Relaxed crystal structures

YCu5Sn (Pnma), relaxed in PBEsol:
{"group": "Pnma", "cell": {"a": 8.119, "b": 4.919, "c": 10.446}, "sites": [["Y", "4c", 0.2487, 0.25, 0.0621], ["Cu", "4c", 0.083, 0.25, 0.5169], ["Cu", "4c", 0.1827, 0.25, 0.7418], ["Cu", "4c", 0.4411, 0.25, 0.6027], ["Cu", "8d", 0.07, 0.0011, 0.3124], ["Sn", "4c", 0.3625, 0.25, 0.3612]]}

Pt4Cu3Sn (I4/mmm), relaxed in r2SCAN:
{"group": "I4/mmm", "cell": {"a": 5.645, "c": 7.293}, "sites": [["Pt", "8f", 0.25, 0.25, 0.25], ["Cu", "2b", 0, 0, 0.5], ["Cu", "4c", 0, 0.5, 0], ["Sn", "2a", 0, 0, 0]]}
